Relaxed structures: F-43m InSb(110) on C2/m Y2Si2O7(010)

3 cells of InSb(110) on 3 of Y2Si2O7(010), with [1-10] along [001]; the film is strained by +4.1% and +1.3% in the plane and −1.9% along its normal. The learned potential PET-MAD placed the film on the substrate, for up to three pairs of terminations. DFT then relaxed up to 6 Å on each side of the interface, with the rest of the substrate held and the rest of the film rigid, and the same atoms of each slab alone.

The interface (30 In, 105 O, 30 Sb, 30 Si and 30 Y atoms), relaxed in r2SCAN+rVV10:
225
Lattice="4.7177 0 0 0.5224 20.1975 0 0 0 57.6" pbc="T T F"
O 0.862 1.823 7.212
Y 4.017 3.368 7.16
O 2.453 4.914 7.21
O 4.181 8.555 7.212
Y 2.618 10.1 7.16
O 1.054 11.646 7.21
O 2.782 15.288 7.212
Y 1.22 16.833 7.16
O 4.374 18.379 7.21
O 2.356 0 8.584
Si 1.636 1.46 8.581
Si 1.68 5.273 8.58
O 0.958 6.732 8.584
Si 0.238 8.193 8.581
Si 5 12.006 8.58
O 4.277 13.465 8.584
Si 3.557 14.925 8.581
Si 3.601 18.738 8.58
O 2.899 2.505 8.737
O 0.418 4.228 8.738
O 1.501 9.237 8.737
O 3.737 10.961 8.738
O 4.82 15.97 8.737
O 2.339 17.693 8.738
O 0.706 1.572 9.933
O 2.613 5.163 9.932
O 4.025 8.304 9.933
O 1.214 11.896 9.932
O 2.627 15.037 9.933
O 4.534 18.628 9.932
Y 4.017 3.368 10.461
Y 2.619 10.1 10.461
Y 1.22 16.833 10.461
Y 0 0.002 11.372
Y 3.319 6.734 11.372
Y 1.921 13.467 11.372
O 3.301 1.765 11.818
O 4.735 4.969 11.818
O 1.902 8.497 11.818
O 3.337 11.701 11.818
O 0.504 15.23 11.818
O 1.938 18.434 11.818
O 1.175 0.807 13.148
Si 2.374 1.897 13.148
O 1.66 3.366 13.148
Si 0.945 4.835 13.148
O 2.145 5.925 13.148
O 4.494 7.54 13.148
Si 0.976 8.63 13.148
O 0.261 10.099 13.148
Si 4.264 11.568 13.148
O 0.746 12.658 13.148
O 3.095 14.272 13.148
Si 4.295 15.362 13.148
O 3.58 16.831 13.148
Si 2.866 18.3 13.148
O 4.065 19.39 13.148
O 3.298 1.777 14.488
O 4.739 4.956 14.488
O 1.9 8.509 14.488
O 3.34 11.688 14.488
O 0.502 15.242 14.488
O 1.942 18.421 14.488
Y 0 0 14.887
Y 3.319 6.732 14.887
Y 1.921 13.465 14.887
Y 4.019 3.366 15.891
Y 2.62 10.099 15.891
Y 1.222 16.831 15.891
O 0.72 1.589 16.29
O 2.599 5.143 16.29
O 4.039 8.322 16.29
O 1.201 11.876 16.29
O 2.641 15.055 16.29
O 4.52 18.608 16.29
O 2.359 0 17.63
Si 1.644 1.469 17.63
O 2.844 2.559 17.63
O 0.475 4.174 17.63
Si 1.675 5.263 17.63
O 0.96 6.732 17.63
Si 0.246 8.202 17.63
O 1.445 9.291 17.63
O 3.795 10.906 17.63
Si 4.994 11.996 17.63
O 4.28 13.465 17.63
Si 3.565 14.934 17.63
O 4.765 16.024 17.63
O 2.396 17.639 17.63
Si 3.596 18.728 17.63
O 0.72 1.589 18.97
O 2.599 5.143 18.97
O 4.039 8.322 18.97
O 1.201 11.876 18.97
O 2.641 15.055 18.97
O 4.52 18.608 18.97
Y 4.019 3.366 19.369
Y 2.62 10.099 19.369
Y 1.222 16.831 19.369
Y 0 0 20.374
Y 3.319 6.732 20.374
Y 1.921 13.465 20.374
O 3.298 1.777 20.773
O 4.739 4.956 20.773
O 1.9 8.509 20.773
O 3.34 11.688 20.773
O 0.502 15.242 20.773
O 1.942 18.421 20.773
O 1.175 0.807 22.113
Si 2.374 1.897 22.113
O 1.66 3.366 22.113
Si 0.945 4.835 22.113
O 2.145 5.925 22.113
O 4.494 7.54 22.113
Si 0.976 8.63 22.113
O 0.261 10.099 22.113
Si 4.264 11.568 22.113
O 0.746 12.658 22.113
O 3.095 14.272 22.113
Si 4.295 15.362 22.113
O 3.58 16.831 22.113
Si 2.866 18.3 22.113
O 4.065 19.39 22.113
O 3.31 1.775 23.445
O 4.742 4.973 23.442
O 3.328 11.664 23.445
O 0.484 15.207 23.449
O 1.923 18.408 23.443
O 1.896 8.51 23.459
Y 0 -0.002 23.885
Y 3.337 6.749 23.852
Y 1.942 13.454 23.854
Y 4.065 3.369 24.816
Y 1.123 16.818 24.811
Y 2.605 10.087 24.866
O 1.104 11.79 25.063
O 2.59 5.141 25.169
O 0.745 1.591 25.293
O 4.029 8.324 25.326
O 4.446 18.581 25.265
O 2.53 15.05 25.356
Si 0.33 12.003 26.487
O 4.206 13.402 26.461
O 2.24 17.682 26.521
O 2.37 0.011 26.613
Si 1.681 1.49 26.643
O 2.933 2.548 26.555
O 0.552 4.207 26.562
Si 1.749 5.314 26.555
O 0.971 6.75 26.604
O 3.872 10.867 26.607
Si 3.51 14.86 26.649
O 4.738 15.928 26.594
Si 3.519 18.71 26.616
Si 0.218 8.197 26.681
O 1.446 9.276 26.729
O 1.463 11.965 27.617
O 2.811 5.221 27.782
O 0.878 1.792 28.012
O 3.97 8.348 28.023
O 4.285 18.317 27.97
O 2.715 15.076 28.087
Y 4.137 3.368 28.194
Y 1.167 16.885 28.179
Y 2.641 10.317 28.282
In 3.204 6.821 29.389
In 2.549 13.838 29.974
Sb 0.788 5.53 30.105
Sb 4.853 12.214 30.186
Sb 1.449 19.249 30.207
In 3.286 0.324 30.81
Sb 2.886 9.059 32.097
Sb 3.193 15.827 32.172
Sb 3.055 2.598 32.389
In 0.912 17.508 32.431
In 0.688 4.181 32.482
In 0.518 10.694 32.537
In 2.803 0.801 34.625
Sb 0.594 5.889 34.626
In 2.977 7.534 34.625
Sb 0.768 12.622 34.626
In 3.151 14.266 34.625
Sb 0.942 19.354 34.626
Sb 2.865 2.523 36.889
In 0.531 4.168 36.889
Sb 3.039 9.256 36.889
In 0.705 10.9 36.889
Sb 3.214 15.988 36.889
In 0.879 17.633 36.889
In 2.803 0.801 39.153
Sb 0.594 5.889 39.153
In 2.977 7.534 39.153
Sb 0.768 12.622 39.153
In 3.151 14.266 39.153
Sb 0.942 19.354 39.153
Sb 2.865 2.523 41.417
In 0.531 4.168 41.417
Sb 3.039 9.256 41.417
In 0.705 10.9 41.417
Sb 3.214 15.988 41.417
In 0.879 17.633 41.417
In 2.803 0.801 43.68
Sb 0.594 5.889 43.681
In 2.977 7.534 43.68
Sb 0.768 12.622 43.681
In 3.151 14.266 43.68
Sb 0.942 19.354 43.681
Sb 2.865 2.523 45.945
In 0.531 4.168 45.944
Sb 3.039 9.256 45.945
In 0.705 10.9 45.944
Sb 3.214 15.988 45.945
In 0.879 17.633 45.944
Sb 0.603 5.941 48.186
Sb 0.777 12.674 48.186
Sb 0.952 19.406 48.186
In 2.81 0.842 48.258
In 2.984 7.575 48.258
In 3.158 14.307 48.258
In 0.513 3.704 49.876
In 0.687 10.436 49.876
In 0.861 17.169 49.876
Sb 2.867 2.358 50.683
Sb 3.042 9.091 50.683
Sb 3.216 15.823 50.683

The strained slab of F-43m InSb(110) alone (30 In and 30 Sb atoms), relaxed in r2SCAN+rVV10:
60
Lattice="4.7177 0 0 0.5224 20.1975 0 0 0 34.56" pbc="T T F"
Sb 0.946 5.74 6.863
Sb 1.12 12.473 6.864
Sb 1.294 19.206 6.863
In 3.136 0.359 7.676
In 3.31 7.091 7.675
In 3.485 13.823 7.676
In 0.88 4.246 9.29
In 1.054 10.978 9.29
In 1.228 17.711 9.29
Sb 3.221 2.601 9.374
Sb 3.395 9.333 9.374
Sb 3.569 16.066 9.374
In 3.151 0.827 11.619
Sb 0.942 5.915 11.619
In 3.325 7.559 11.619
Sb 1.116 12.648 11.619
In 3.499 14.292 11.619
Sb 1.29 19.38 11.619
Sb 3.213 2.549 13.883
In 0.879 4.193 13.883
Sb 3.387 9.281 13.883
In 1.053 10.926 13.883
Sb 3.562 16.014 13.883
In 1.227 17.658 13.883
In 3.151 0.827 16.147
Sb 0.942 5.915 16.147
In 3.325 7.559 16.147
Sb 1.116 12.648 16.147
In 3.499 14.292 16.147
Sb 1.29 19.38 16.147
Sb 3.213 2.549 18.411
In 0.879 4.193 18.41
Sb 3.387 9.281 18.411
In 1.053 10.926 18.41
Sb 3.562 16.014 18.411
In 1.227 17.658 18.41
In 3.151 0.827 20.674
Sb 0.942 5.915 20.675
In 3.325 7.559 20.674
Sb 1.116 12.648 20.675
In 3.499 14.292 20.674
Sb 1.29 19.38 20.675
Sb 3.213 2.549 22.939
In 0.879 4.193 22.938
Sb 3.387 9.281 22.939
In 1.053 10.926 22.938
Sb 3.562 16.014 22.939
In 1.227 17.658 22.938
Sb 0.951 5.967 25.18
Sb 1.125 12.699 25.18
Sb 1.3 19.432 25.18
In 3.158 0.868 25.252
In 3.332 7.601 25.252
In 3.506 14.333 25.252
In 0.861 3.729 26.87
In 1.035 10.462 26.87
In 1.209 17.194 26.87
Sb 3.215 2.384 27.677
Sb 3.39 9.117 27.677
Sb 3.564 15.849 27.677
